Relaxed point defects in SeP2S3Br2Zn8 (P1)

Each is one defect in a periodic cell, named by the atoms that it adds and removes. Nearby atoms may have rearranged, and its site needn't be the most stable one. Unless it was free, the lattice is the bulk crystal's, which may come from another functional.

One interstitial Br atom (Br9P8S12Se4Zn32, charge +1), relaxed in r2SCAN:
65
Lattice="7.922 6.7919 -6.461 7.9232 -6.7879 6.4666 7.9186 -6.8001 -6.4738" pbc="T T T"
Zn 13.57 1.921 -10.693
Zn 15.834 -1.325 -10.514
S 17.825 -2.225 -9.757
Br 13.676 -2.461 -9.677
Zn 15.66 -5.709 -7.48
Zn 17.952 -2.033 -7.451
Zn 10.083 -1.884 -7.5
Zn 12.107 1.037 -7.382
Zn 10.035 4.796 -7.429
Br 10.165 -4.409 -7.08
Zn 13.744 -2.303 -6.981
S 13.898 -4.549 -6.515
Br 17.849 -4.52 -6.5
Se 15.875 -1.228 -6.479
P 11.93 -1.038 -6.503
Br 9.929 2.3 -6.464
Br 8.852 -5.055 -4.424
Zn 11.596 -7.735 -4.279
Zn 11.764 -0.775 -4.256
Zn 19.539 -7.723 -4.237
Zn 14.038 -4.784 -4.228
Zn 6.025 1.913 -4.199
Zn 16.058 -7.734 -4.067
Zn 8.149 -0.962 -4.113
Zn 16.104 -0.953 -4.073
Zn 17.699 -4.453 -3.794
Zn 9.859 2.287 -3.793
Br 13.85 -9.049 -3.252
S 17.845 -9.001 -3.336
Br 5.998 -2.39 -3.261
Br 13.852 -2.267 -3.258
S 17.871 -2.22 -3.266
P 7.952 1.147 -3.272
S 11.928 1.317 -3.266
P 7.297 -6.079 -3.17
S 12.148 -5.698 -3.208
P 15.868 -5.632 -3.239
S 19.609 -5.615 -3.217
S 10.069 -1.954 -3.186
Zn 10.582 -4.122 -2.968
Zn 15.68 -5.74 -0.978
Zn 4.313 0.94 -1.019
Zn 12.109 0.987 -0.969
Zn 12.355 -5.999 -0.91
Zn 7.66 -5.778 -0.899
Zn 10.008 -1.739 -0.883
Zn 13.795 -9.127 -0.589
Zn 5.817 -2.288 -0.576
Zn 13.751 -2.326 -0.604
Br 9.858 -4.535 -0.487
P 3.968 -1.086 -0.051
S 13.85 -11.37 -0.034
P 11.905 -8.008 -0.025
Se 15.882 -7.997 -0.042
S 13.903 -4.561 -0.029
S 5.935 -4.512 -0.024
Se 15.846 -1.233 -0.016
Se 7.884 -1.133 -0.004
P 11.957 -1.069 -0.001
Zn 11.694 -7.815 2.226
Zn 6.024 -4.705 2.29
S 11.952 -5.696 3.116
Zn 9.909 -4.531 3.117
P 7.911 -5.634 3.163
Zn 7.571 -5.852 5.403

One interstitial Br atom (Br9P8S12Se4Zn32, charge -1), relaxed in r2SCAN:
65
Lattice="7.922 6.7919 -6.461 7.9232 -6.7879 6.4666 7.9186 -6.8001 -6.4738" pbc="T T T"
Zn 16.138 -1.024 -10.549
S 17.917 -2.289 -9.782
Br 13.863 -2.334 -9.718
Zn 17.893 -1.973 -7.497
Zn 15.677 -5.705 -7.355
Zn 12.146 0.985 -7.412
Zn 10.071 4.781 -7.439
Zn 9.996 -2.022 -7.277
Zn 13.734 -2.309 -7.057
Br 9.922 -4.552 -6.486
S 13.849 -4.543 -6.473
Se 15.815 -1.19 -6.508
P 11.915 -1.081 -6.515
Se 7.959 5.571 -6.489
Br 17.889 -4.446 -6.428
Br 9.944 2.272 -6.426
Se 7.91 -1.202 -6.313
Zn 11.906 -0.88 -4.259
Zn 11.742 -7.781 -4.239
Zn 19.524 -7.809 -4.198
Zn 5.986 -4.966 -4.224
Zn 13.969 -4.83 -4.156
Zn 15.972 -0.956 -4.075
Zn 6.009 1.897 -4.107
Br 5.127 -2.555 -3.955
Zn 8.436 -1.003 -3.896
Zn 9.862 -4.486 -3.795
Zn 16.103 -7.673 -3.732
Zn 17.799 -4.497 -3.721
Zn 9.859 2.239 -3.733
S 11.914 -5.6 -3.351
P 7.957 -5.718 -3.293
S 19.783 -5.696 -3.26
S 10.355 -2.239 -3.308
S 17.714 -2.203 -3.257
Br 13.848 -9.043 -3.186
Br 13.912 -2.269 -3.203
P 7.952 1.115 -3.164
S 11.913 1.21 -3.22
S 17.865 -9.048 -3.123
P 15.855 -5.528 -3.07
Br 7.54 -2.688 -2.209
Zn 7.661 -5.726 -1.007
Zn 12.109 -5.73 -1.046
Zn 9.918 -2.014 -0.94
Zn 4.235 0.936 -0.934
Zn 12.113 0.899 -0.91
Zn 15.621 -5.732 -0.819
Zn 13.743 -2.298 -0.473
Zn 6.017 -2.232 -0.326
S 13.867 -11.436 -0.084
Zn 13.626 -9.091 -0.11
P 11.764 -7.753 -0.144
Br 9.893 -4.501 0.02
P 11.84 -1.162 0.009
P 4.034 -1.146 -0.05
S 5.918 -4.572 0.073
S 13.816 -4.554 0.05
Se 8.043 -0.951 0.375
Zn 11.337 -7.595 2.104
Zn 6.002 -4.752 2.379
Zn 9.855 -4.475 2.733
P 7.943 -5.622 3.192
S 11.866 -5.59 3.224
Zn 7.713 -5.786 5.441

One interstitial S atom (Br8P8S13Se4Zn32, charge -2), relaxed in r2SCAN:
65
Lattice="7.922 6.7919 -6.461 7.9232 -6.7879 6.4666 7.9186 -6.8001 -6.4738" pbc="T T T"
Zn 16.109 -1.015 -10.572
Br 13.847 -2.338 -9.752
S 17.904 -2.284 -9.799
Zn 17.907 -1.962 -7.505
Zn 12.163 1.003 -7.474
Zn 10.082 4.816 -7.445
Zn 15.632 -5.677 -7.346
Zn 9.974 -2.003 -7.25
Zn 13.76 -2.287 -7.071
P 11.929 -1.057 -6.591
Br 9.906 -4.575 -6.518
Se 15.831 -1.139 -6.542
S 13.808 -4.51 -6.446
Br 17.869 -4.423 -6.437
Br 9.941 2.277 -6.41
Se 7.906 -1.212 -6.246
Zn 11.751 -7.799 -4.279
Zn 19.474 -7.79 -4.252
Zn 11.925 -0.849 -4.343
Zn 6.001 -4.83 -4.19
Zn 13.947 -4.85 -4.125
Zn 16.006 -0.936 -4.108
Zn 6.006 1.877 -4.083
Zn 9.846 -4.438 -3.765
Zn 16.106 -7.612 -3.664
Zn 17.782 -4.489 -3.714
Br 5.284 -2.447 -3.676
Zn 8.314 -1.172 -3.667
Zn 9.834 2.224 -3.729
S 10.441 -2.245 -3.428
P 7.952 -5.7 -3.321
S 19.781 -5.664 -3.321
S 11.894 -5.643 -3.326
S 17.74 -2.196 -3.273
Br 13.944 -2.251 -3.227
P 7.945 1.069 -3.155
S 11.909 1.212 -3.232
Br 13.841 -9.07 -3.14
S 17.852 -9.038 -3.113
P 15.842 -5.478 -2.994
S 7.8 -2.724 -2.042
Zn 12.118 -5.808 -1.012
Zn 7.673 -5.609 -1.04
Zn 9.744 -2.042 -0.99
Zn 4.227 0.919 -0.925
Zn 12.073 0.866 -0.915
Zn 15.624 -5.742 -0.746
Zn 6.127 -2.201 -0.584
Zn 13.67 -2.313 -0.499
Zn 13.716 -9.11 -0.37
S 13.819 -11.435 -0.065
P 11.827 -7.853 -0.119
P 4.095 -1.19 -0.08
P 11.724 -1.214 -0.053
S 5.891 -4.553 0.043
Se 15.842 -1.243 -0.046
Br 9.946 -4.624 0.097
S 13.789 -4.565 0.073
Se 7.967 -0.83 0.484
Zn 11.444 -7.671 2.126
Zn 5.995 -4.796 2.326
Zn 9.846 -4.482 2.734
P 7.924 -5.62 3.208
S 11.856 -5.609 3.23
Zn 7.676 -5.791 5.461

One interstitial S atom (Br8P8S13Se4Zn32, charge -1, atomic moments summing to 0.7 μB), relaxed in r2SCAN:
65
Lattice="7.922 6.7919 -6.461 7.9232 -6.7879 6.4666 7.9186 -6.8001 -6.4738" pbc="T T T"
Zn 16.095 -0.929 -10.53
S 17.874 -2.246 -9.79
Br 13.859 -2.312 -9.745
Zn 17.91 -1.956 -7.496
Zn 12.132 0.992 -7.456
Zn 15.655 -5.607 -7.396
Zn 10.052 4.799 -7.439
Zn 9.984 -2.029 -7.255
Zn 13.754 -2.283 -7.079
P 11.92 -1.071 -6.565
Br 9.914 -4.573 -6.496
S 13.82 -4.513 -6.468
Se 15.83 -1.15 -6.528
Br 9.916 2.274 -6.454
Se 7.935 5.582 -6.471
Br 17.867 -4.427 -6.448
Se 7.915 -1.227 -6.256
Zn 11.719 -7.778 -4.253
Zn 11.901 -0.845 -4.317
Zn 19.507 -7.799 -4.218
Zn 5.951 -4.849 -4.204
Zn 13.936 -4.838 -4.15
Zn 16.009 -0.954 -4.094
Zn 6.008 1.891 -4.134
Zn 9.884 -4.454 -3.788
Zn 9.827 2.264 -3.763
Zn 16.105 -7.752 -3.717
Zn 17.772 -4.508 -3.733
Br 5.341 -2.454 -3.654
Zn 8.302 -1.123 -3.683
S 10.395 -2.238 -3.385
S 19.767 -5.671 -3.3
P 7.931 -5.593 -3.277
S 11.901 -5.629 -3.315
S 17.746 -2.223 -3.268
Br 13.849 -9.071 -3.163
Br 13.934 -2.275 -3.222
P 7.945 1.108 -3.191
S 11.889 1.227 -3.232
S 17.879 -9.075 -3.122
P 15.84 -5.582 -3.107
S 7.775 -2.578 -1.888
Zn 12.124 -5.808 -1
Zn 7.665 -5.65 -0.994
Zn 9.905 -2.089 -1.001
Zn 4.234 0.93 -0.943
Zn 12.068 0.88 -0.922
Zn 15.624 -5.796 -0.832
Zn 5.98 -2.254 -0.517
Zn 13.724 -2.303 -0.493
Zn 13.715 -9.116 -0.353
S 13.815 -11.432 -0.067
P 11.831 -7.855 -0.107
P 4.034 -1.155 -0.055
S 13.829 -4.567 0.02
P 11.788 -1.195 -0.019
S 5.877 -4.576 0.061
Br 9.949 -4.603 0.084
Se 7.99 -0.84 0.37
Zn 11.459 -7.694 2.141
Zn 5.992 -4.802 2.35
Zn 9.853 -4.517 2.735
P 7.924 -5.636 3.213
S 11.874 -5.617 3.211
Zn 7.677 -5.781 5.466

One interstitial Se atom (Br8P8S12Se5Zn32, charge -2), loosely relaxed in r2SCAN:
65
Lattice="7.922 6.7919 -6.461 7.9232 -6.7879 6.4666 7.9186 -6.8001 -6.4738" pbc="T T T"
Zn 15.976 -0.839 -10.411
Br 13.833 -2.256 -9.666
S 17.742 -2.128 -9.647
S 11.842 1.324 -9.617
Zn 9.898 4.75 -7.368
Zn 17.871 -1.986 -7.329
Zn 12.128 0.911 -7.339
Zn 10.049 -2.057 -7.202
S 13.72 -4.811 -6.637
Zn 13.77 -2.42 -6.52
Se 15.836 -1.005 -6.487
Br 9.807 2.243 -6.497
Br 9.957 -4.527 -6.427
Br 17.637 -4.443 -6.399
Se 7.891 -1.24 -6.402
P 11.905 -1.103 -6.307
Se 7.887 5.606 -6.319
Zn 13.917 -5.363 -4.329
Zn 11.532 -7.738 -4.201
Br 14.62 -3.077 -4.183
Zn 5.979 2.021 -4.166
Zn 5.931 -4.759 -4.145
Zn 16.217 -7.987 -4.017
Zn 19.549 -7.605 -4.015
Zn 8.24 -0.929 -4.014
Zn 15.997 -0.782 -3.981
Zn 11.806 -0.749 -4.024
Zn 17.601 -4.489 -3.754
Zn 9.863 -4.427 -3.807
Zn 9.7 2.45 -3.764
S 11.723 1.546 -3.272
Br 13.803 -9.016 -3.201
P 15.869 -5.921 -3.223
S 11.84 -5.632 -3.249
P 7.897 -5.472 -3.248
Br 5.892 -2.213 -3.195
S 10.015 -2.172 -3.199
S 17.804 -2.196 -3.216
P 7.892 1.178 -3.247
S 18.012 -9.045 -3.056
Se 13.685 -0.864 -2.469
Zn 12.304 0.746 -1.099
Zn 15.548 -5.811 -0.971
Zn 7.675 -5.621 -0.998
Zn 4.072 0.818 -1.037
Zn 7.707 0.999 -0.978
Zn 12.106 -5.87 -0.923
Zn 10.015 -1.999 -0.887
Zn 13.718 -9.157 -0.528
Zn 5.75 -2.31 -0.515
Zn 13.59 -2.236 -0.454
S 13.781 -11.377 0.009
P 11.875 -7.94 -0.009
S 5.888 -4.537 0.026
Br 9.949 -4.507 -0.013
S 13.812 -4.538 -0.043
Se 7.883 -1.258 0.029
P 3.858 -1.184 0.015
P 11.726 -1.042 0.232
Zn 11.618 -7.803 2.249
Zn 5.962 -4.748 2.371
Zn 9.977 -4.42 2.728
S 11.887 -5.652 3.137
P 8.019 -5.394 3.201
Zn 7.422 -5.917 5.35

One interstitial Se atom (Br8P8S12Se5Zn32, charge -1, atomic moments summing to 0.7 μB), relaxed in r2SCAN:
65
Lattice="7.922 6.7919 -6.461 7.9232 -6.7879 6.4666 7.9186 -6.8001 -6.4738" pbc="T T T"
Zn 16.004 -0.855 -10.429
Br 13.818 -2.246 -9.657
S 17.788 -2.133 -9.699
S 11.872 1.267 -9.629
Zn 15.612 -5.77 -7.443
Zn 17.952 -2.013 -7.398
Zn 9.935 4.761 -7.383
Zn 12.139 0.917 -7.333
Zn 10.066 -2.06 -7.24
S 13.761 -4.703 -6.563
Se 15.901 -1.034 -6.6
Br 9.923 -4.537 -6.455
Zn 13.798 -2.342 -6.518
Br 9.844 2.255 -6.502
Br 17.692 -4.456 -6.419
Se 7.919 -1.22 -6.432
P 11.897 -1.093 -6.295
Se 7.882 5.534 -6.332
Zn 13.951 -5.214 -4.281
Zn 11.576 -7.708 -4.218
Zn 5.94 -4.776 -4.181
Zn 16.277 -0.863 -4.178
Zn 5.941 2.01 -4.125
Zn 16.184 -7.922 -4.013
Zn 19.587 -7.679 -3.981
Br 14.637 -2.822 -4.024
Zn 8.16 -0.921 -4.028
Zn 11.642 -0.76 -4.025
Zn 9.858 -4.434 -3.816
Zn 9.675 2.449 -3.805
Zn 17.693 -4.504 -3.747
S 11.866 -5.589 -3.261
P 7.899 -5.492 -3.28
S 11.696 1.536 -3.269
Br 13.842 -9.056 -3.225
P 15.89 -5.836 -3.223
Br 5.931 -2.236 -3.197
S 9.912 -2.183 -3.199
S 17.955 -2.224 -3.238
P 7.871 1.191 -3.238
S 17.948 -9.089 -3.102
Se 13.344 -1.009 -2.276
Zn 15.578 -5.78 -0.965
Zn 7.688 -5.602 -1.028
Zn 4.094 0.903 -0.981
Zn 12.117 0.889 -1.016
Zn 12.091 -5.877 -0.944
Zn 9.973 -2.009 -0.897
Zn 13.763 -9.14 -0.564
Zn 5.761 -2.293 -0.495
Zn 13.572 -2.327 -0.287
S 13.781 -11.386 -0.032
P 11.911 -7.944 -0.018
S 13.796 -4.588 0.003
S 5.904 -4.533 0.013
Br 9.932 -4.511 -0.004
Se 7.878 -1.217 0.034
P 3.882 -1.134 0.002
P 11.689 -1.035 0.224
Zn 11.748 -7.783 2.252
Zn 5.924 -4.806 2.345
Zn 9.859 -4.501 2.753
P 7.92 -5.601 3.184
S 11.854 -5.63 3.179
Zn 7.395 -6.009 5.367

One interstitial P atom (Br8P9S12Se4Zn32, charge +1), loosely relaxed in r2SCAN:
65
Lattice="7.922 6.7919 -6.461 7.9232 -6.7879 6.4666 7.9186 -6.8001 -6.4738" pbc="T T T"
Zn 15.991 -0.999 -10.256
Br 13.872 -2.346 -9.717
S 17.774 -2.33 -9.708
S 11.875 1.179 -9.695
Zn 10.099 -1.946 -7.495
Zn 10.047 4.661 -7.452
Zn 15.677 -5.778 -7.438
Zn 17.805 -2.148 -7.353
Zn 12.128 0.975 -7.377
Zn 13.715 -2.383 -6.923
S 13.854 -4.651 -6.509
Br 17.78 -4.568 -6.474
P 11.901 -1.097 -6.482
Br 9.874 2.195 -6.464
Br 10.074 -4.507 -6.347
Se 15.77 -1.186 -6.322
Zn 11.557 -7.836 -4.209
Zn 19.676 -7.698 -4.25
Zn 13.867 -5.019 -4.2
Zn 11.622 -0.997 -4.226
Zn 6.031 1.854 -4.152
Zn 16.178 -7.786 -4.107
Zn 5.963 -4.793 -4.07
Zn 8.133 -1.07 -4.017
Zn 17.75 -4.605 -3.851
Zn 15.87 -1.389 -3.906
Zn 9.875 -4.561 -3.704
Zn 9.866 2.183 -3.725
S 17.974 -9.025 -3.309
S 11.834 -5.734 -3.258
P 15.838 -5.719 -3.27
Br 13.552 -2.67 -3.255
S 17.871 -2.353 -3.269
S 11.937 1.148 -3.303
Br 13.698 -8.978 -3.2
P 7.907 -5.624 -3.199
Br 5.879 -2.281 -3.205
S 9.936 -2.283 -3.23
S 4.003 1.105 -3.236
P 7.948 1.061 -3.245
P 15.087 -0.035 -2.189
Zn 12.876 0.57 -1.222
Zn 12.066 -5.852 -0.955
Zn 15.653 -5.855 -1.019
Zn 7.702 -5.752 -0.918
Zn 10.084 -1.948 -0.942
Zn 4.244 0.838 -0.925
Zn 15.734 -10.708 -0.825
Zn 13.451 -9.059 -0.502
Zn 13.775 -2.502 -0.466
Zn 5.833 -2.323 -0.502
Se 15.865 -1.129 -0.264
Se 15.802 -8.175 -0.023
P 11.665 -7.85 0.003
S 13.885 -4.738 0
S 5.951 -4.566 0.035
P 3.929 -1.202 0.006
Se 7.952 -1.232 -0.015
P 11.996 -1.16 -0.022
S 13.722 -11.264 0.108
Br 9.901 -4.509 0.056
Zn 11.593 -7.791 2.265
Zn 5.964 -4.645 2.351
Zn 10.031 -4.522 2.661
P 7.964 -4.946 3.613

One interstitial P atom (Br8P9S12Se4Zn32, charge +3), loosely relaxed in r2SCAN:
65
Lattice="7.922 6.7919 -6.461 7.9232 -6.7879 6.4666 7.9186 -6.8001 -6.4738" pbc="T T T"
Br 13.805 -2.28 -9.702
S 17.876 -2.294 -9.667
Zn 15.965 -1.075 -9.164
Zn 10.013 -1.839 -7.472
Zn 10.076 4.741 -7.483
Zn 18.157 -2.175 -7.355
Zn 12.122 0.927 -7.438
Zn 13.654 -2.377 -7.001
Br 9.801 -4.612 -6.574
Se 15.871 -1.27 -6.633
S 13.816 -4.589 -6.481
Br 17.822 -4.552 -6.48
Se 7.942 -1.174 -6.476
P 11.88 -1.107 -6.456
Br 9.9 2.31 -6.485
P 9.086 -6.619 -5.132
Zn 11.466 -7.656 -4.32
Zn 5.881 -4.789 -4.309
Zn 19.56 -7.733 -4.204
Zn 13.949 -4.853 -4.184
Zn 11.637 -0.92 -4.207
Zn 5.98 1.931 -4.178
Zn 8.116 -0.961 -4.059
Zn 16.047 -7.767 -4.036
Zn 16.071 -1.07 -3.927
Zn 17.777 -4.56 -3.8
Zn 9.78 2.254 -3.802
P 7.955 -5.685 -3.613
Br 13.844 -9.071 -3.262
S 17.86 -9.03 -3.266
S 19.826 -5.607 -3.28
Zn 9.94 -4.426 -3.309
Br 5.973 -2.381 -3.283
S 17.896 -2.274 -3.312
S 11.828 1.21 -3.279
S 11.908 -5.605 -3.243
P 15.857 -5.644 -3.246
Br 13.879 -2.257 -3.217
S 9.928 -2.176 -3.206
P 7.883 1.144 -3.247
Zn 12.218 -5.898 -0.958
Zn 15.69 -5.723 -0.982
Zn 4.219 0.911 -0.959
Zn 7.649 1.043 -0.993
Zn 12.055 1.001 -0.983
Zn 9.976 -1.861 -0.916
Zn 13.802 -9.057 -0.637
Zn 13.493 -2.426 -0.582
Zn 5.868 -2.286 -0.606
S 13.824 -11.326 -0.152
S 5.871 -4.531 -0.076
Br 9.924 -4.498 -0.119
P 3.989 -1.154 -0.06
Se 15.85 -1.031 -0.142
P 11.968 -7.905 0.026
S 13.888 -4.564 -0.022
Se 7.896 -1.157 0.02
P 11.862 -1.033 0.007
Zn 7.772 -5.709 0.297
Zn 11.695 -7.739 2.269
Zn 5.816 -4.655 2.282
Zn 9.922 -4.482 2.723
P 7.901 -5.605 2.891
S 11.882 -5.607 3.204
Zn 7.515 -5.634 5.144

One interstitial P atom (Br8P9S12Se4Zn32, charge -1), relaxed in r2SCAN:
65
Lattice="7.922 6.7919 -6.461 7.9232 -6.7879 6.4666 7.9186 -6.8001 -6.4738" pbc="T T T"
Zn 15.719 -1.425 -10.499
S 17.745 -2.242 -9.727
Br 13.57 -2.534 -9.61
Zn 15.715 -5.747 -7.469
Zn 10.087 -1.795 -7.503
Zn 17.903 -2.036 -7.439
Zn 9.996 4.774 -7.426
Zn 12.2 1.046 -7.326
Br 10.517 -4.237 -7.046
Zn 13.754 -2.329 -6.9
S 13.964 -4.598 -6.5
Br 17.838 -4.56 -6.467
Se 7.932 -1.262 -6.478
P 11.946 -1.021 -6.455
Br 9.965 2.23 -6.458
Se 15.867 -1.179 -6.386
P 8.944 -5.609 -4.823
Zn 10.757 -7.166 -4.528
Zn 19.557 -7.732 -4.215
Zn 13.968 -4.873 -4.194
Zn 5.743 -4.84 -4.173
Zn 11.718 -0.798 -4.202
Zn 6.008 1.884 -4.208
Zn 8.115 -0.947 -4.079
Zn 16.016 -7.792 -4.043
Zn 16.118 -0.895 -3.951
Zn 10.267 -4.098 -3.849
Zn 9.876 2.305 -3.78
Zn 17.711 -4.518 -3.743
Br 13.904 -9.1 -3.251
S 17.84 -9.004 -3.317
P 7.459 -6.06 -3.299
Br 13.82 -2.271 -3.274
S 17.876 -2.272 -3.267
P 7.951 1.168 -3.269
P 15.844 -5.672 -3.228
S 19.671 -5.624 -3.175
S 11.999 -5.524 -3.229
Br 5.956 -2.355 -3.216
S 9.99 -1.997 -3.176
S 11.943 1.299 -3.247
Zn 4.39 0.852 -1.058
Zn 12.1 -5.919 -0.965
Zn 7.765 -5.768 -1.028
Zn 15.602 -5.81 -0.974
Zn 12.115 0.917 -0.961
Zn 9.991 -2.021 -0.838
Zn 13.747 -9.16 -0.65
Zn 13.629 -2.445 -0.64
Zn 15.716 -12.611 -0.5
Zn 5.761 -2.322 -0.313
Br 9.871 -4.552 -0.179
P 11.881 -7.994 -0.085
S 13.736 -11.372 0.011
S 13.813 -4.667 -0.038
Se 15.725 -1.515 -0.012
Se 7.888 -1.182 0.002
P 3.895 -1.09 0.02
P 11.889 -1.131 0.003
S 6.051 -4.565 0.078
Zn 11.696 -7.881 2.178
Zn 6.165 -4.781 2.456
S 11.95 -5.766 3.097
Zn 9.908 -4.56 3.192
P 7.957 -5.688 3.573

One interstitial P atom (Br8P9S12Se4Zn32, charge -3), loosely relaxed in r2SCAN:
65
Lattice="7.922 6.7919 -6.461 7.9232 -6.7879 6.4666 7.9186 -6.8001 -6.4738" pbc="T T T"
Zn 16.486 -0.775 -10.551
S 17.896 -2.396 -9.661
Br 13.719 -2.167 -9.655
Zn 15.489 -5.706 -7.49
Zn 12.144 0.943 -7.477
Zn 17.918 -2.12 -7.362
Zn 9.999 -2.008 -7.396
Zn 12.054 -5.851 -7.335
Zn 9.906 4.815 -7.346
Zn 13.616 -2.323 -6.904
Br 9.928 -4.49 -6.562
S 13.786 -4.575 -6.469
Br 17.793 -4.599 -6.477
Se 15.822 -1.235 -6.487
Br 9.897 2.235 -6.47
P 11.803 -1.033 -6.448
Se 7.929 5.58 -6.281
Zn 11.786 -8.17 -4.251
Zn 19.61 -7.717 -4.226
Zn 6.163 -4.907 -4.207
Zn 7.788 -0.682 -4.153
Zn 5.873 2.216 -4.185
Zn 11.495 -1.174 -4.143
Zn 16.33 -0.852 -4.123
Zn 16.038 -7.632 -3.996
Zn 13.737 -4.737 -4.045
Zn 17.8 -4.482 -3.781
Zn 9.855 2.158 -3.76
Zn 10.099 -4.338 -3.486
P 12.092 -3.276 -3.441
S 17.849 -8.901 -3.262
S 19.886 -5.555 -3.33
P 15.81 -5.486 -3.285
S 11.898 1.097 -3.312
P 7.766 1.386 -3.267
Br 13.989 -9.32 -3.204
P 8.132 -5.529 -3.202
Br 5.845 -2.326 -3.228
S 17.946 -2.238 -3.199
S 9.378 -1.862 -3.189
S 3.969 1.218 -3.23
S 12.146 -6.312 -3.138
Br 14.457 -1.527 -2.747
Zn 12.717 -2.868 -1.282
Zn 12.32 0.76 -1.061
Zn 7.818 -5.753 -0.95
Zn 15.556 -5.681 -1.038
Zn 9.817 -1.582 -1.007
Zn 12.337 -6.207 -0.919
Zn 5.784 -2.384 -0.591
Zn 13.728 -9.243 -0.524
S 13.96 -11.495 -0.07
Se 15.755 -7.945 -0.08
P 3.938 -1.199 -0.051
S 5.966 -4.621 -0.038
S 13.751 -4.59 -0.042
Br 9.93 -4.524 0.006
P 11.801 -1.171 -0.014
P 11.857 -8.131 0.132
Se 7.739 -1.097 0.082
Zn 6.066 -4.993 2.3
Zn 11.708 -7.737 2.363
Zn 9.949 -4.342 2.601
P 8.125 -5.528 3.155
Zn 7.846 -5.919 5.408

One interstitial P atom (Br8P9S12Se4Zn32, charge +2, atomic moments summing to 0.6 μB), loosely relaxed in r2SCAN:
65
Lattice="7.922 6.7919 -6.461 7.9232 -6.7879 6.4666 7.9186 -6.8001 -6.4738" pbc="T T T"
Br 13.798 -2.301 -9.706
S 17.894 -2.352 -9.558
Zn 15.967 -1.127 -9.135
Zn 15.55 -5.749 -7.464
Zn 10.039 -1.924 -7.481
Zn 12.168 0.957 -7.452
Zn 10.073 4.738 -7.486
Zn 18.163 -2.213 -7.27
Zn 13.649 -2.36 -6.969
Br 9.893 -4.387 -6.791
Se 15.878 -1.297 -6.565
S 13.799 -4.583 -6.479
Br 17.84 -4.593 -6.454
Se 7.963 -1.155 -6.497
P 11.881 -1.063 -6.486
Br 9.904 2.313 -6.475
P 8.979 -6.743 -5.082
Zn 11.266 -7.63 -4.363
Zn 5.902 -4.793 -4.305
Zn 19.558 -7.694 -4.233
Zn 13.905 -4.865 -4.179
Zn 11.641 -0.922 -4.233
Zn 5.984 1.92 -4.194
Zn 8.117 -0.969 -4.083
Zn 16.037 -7.755 -4.039
Zn 16.064 -1.072 -3.944
Zn 17.755 -4.549 -3.793
Zn 9.793 2.237 -3.767
P 7.895 -5.754 -3.534
Zn 9.862 -4.46 -3.38
Br 13.871 -9.07 -3.251
S 17.87 -8.991 -3.313
S 11.854 -5.616 -3.264
S 19.818 -5.577 -3.29
Br 5.973 -2.372 -3.264
S 17.899 -2.268 -3.314
S 11.847 1.199 -3.28
P 15.83 -5.63 -3.249
Br 13.866 -2.261 -3.229
S 9.924 -2.196 -3.243
P 7.883 1.13 -3.245
Zn 12.182 -5.909 -0.981
Zn 15.668 -5.714 -0.984
Zn 9.982 -1.872 -0.952
Zn 12.13 0.976 -0.994
Zn 4.133 0.966 -0.942
Zn 13.83 -9.064 -0.626
Zn 5.857 -2.266 -0.564
Zn 13.575 -2.386 -0.532
S 13.877 -11.336 -0.154
Br 9.935 -4.5 -0.153
Se 15.813 -1.073 -0.223
S 5.9 -4.515 -0.056
P 3.969 -1.128 -0.06
P 11.989 -7.912 0.038
S 13.859 -4.569 -0.035
Se 7.909 -1.15 0.009
P 11.866 -1.049 -0.014
Zn 7.794 -5.72 0.337
Zn 11.713 -7.737 2.28
Zn 5.843 -4.64 2.313
Zn 9.92 -4.455 2.737
P 7.915 -5.604 2.902
S 11.885 -5.601 3.193
Zn 7.698 -5.583 5.214

One interstitial P atom (Br8P9S12Se4Zn32, charge -2, atomic moments summing to 0.6 μB), loosely relaxed in r2SCAN:
65
Lattice="7.922 6.7919 -6.461 7.9232 -6.7879 6.4666 7.9186 -6.8001 -6.4738" pbc="T T T"
Zn 16.397 -0.79 -10.616
S 11.953 1.206 -9.757
S 17.876 -2.334 -9.687
Br 13.764 -2.178 -9.658
Zn 12.063 -5.85 -7.356
Zn 17.916 -2.103 -7.379
Zn 10.008 -2.03 -7.384
Zn 12.133 0.922 -7.422
Zn 9.895 4.826 -7.348
Zn 13.679 -2.34 -6.945
S 13.815 -4.595 -6.487
Br 17.798 -4.596 -6.473
Br 9.935 -4.504 -6.52
Se 15.835 -1.215 -6.49
Br 9.918 2.231 -6.476
P 11.845 -1.101 -6.436
Se 7.861 5.552 -6.369
Zn 11.742 -8.071 -4.271
Zn 19.626 -7.733 -4.219
Zn 6.114 -4.907 -4.199
Zn 5.898 2.186 -4.152
Zn 13.867 -4.795 -4.111
Zn 11.573 -1.155 -4.144
Zn 16.283 -0.825 -4.115
Zn 7.847 -0.716 -4.144
Zn 16.054 -7.678 -3.997
Zn 17.825 -4.478 -3.777
Zn 9.851 2.218 -3.769
Zn 9.97 -4.239 -3.561
P 12.141 -3.487 -3.38
P 15.865 -5.533 -3.265
S 11.879 1.155 -3.311
P 7.803 1.354 -3.26
Br 13.931 -9.233 -3.21
S 17.872 -8.921 -3.25
P 8.098 -5.537 -3.237
Br 5.879 -2.311 -3.23
S 17.894 -2.225 -3.204
S 9.504 -1.864 -3.178
S 3.969 1.209 -3.237
S 12.112 -6.204 -3.096
Br 14.208 -1.398 -2.908
Zn 12.747 -2.91 -1.219
Zn 12.283 0.786 -1.054
Zn 7.793 -5.751 -0.983
Zn 15.585 -5.704 -1.017
Zn 7.62 1.064 -1.009
Zn 9.832 -1.645 -0.943
Zn 12.291 -6.159 -0.848
Zn 5.763 -2.396 -0.587
Zn 13.734 -9.238 -0.517
S 13.934 -11.487 -0.061
Se 15.777 -7.967 -0.066
P 3.93 -1.182 -0.064
S 5.962 -4.624 -0.033
S 13.794 -4.606 -0.01
Br 9.945 -4.543 -0.011
P 11.827 -1.174 -0.013
P 11.858 -8.133 0.124
Se 7.745 -1.133 0.081
Zn 6.054 -4.928 2.309
Zn 11.694 -7.751 2.359
Zn 9.957 -4.36 2.613
P 8.102 -5.499 3.174
Zn 7.823 -5.889 5.426
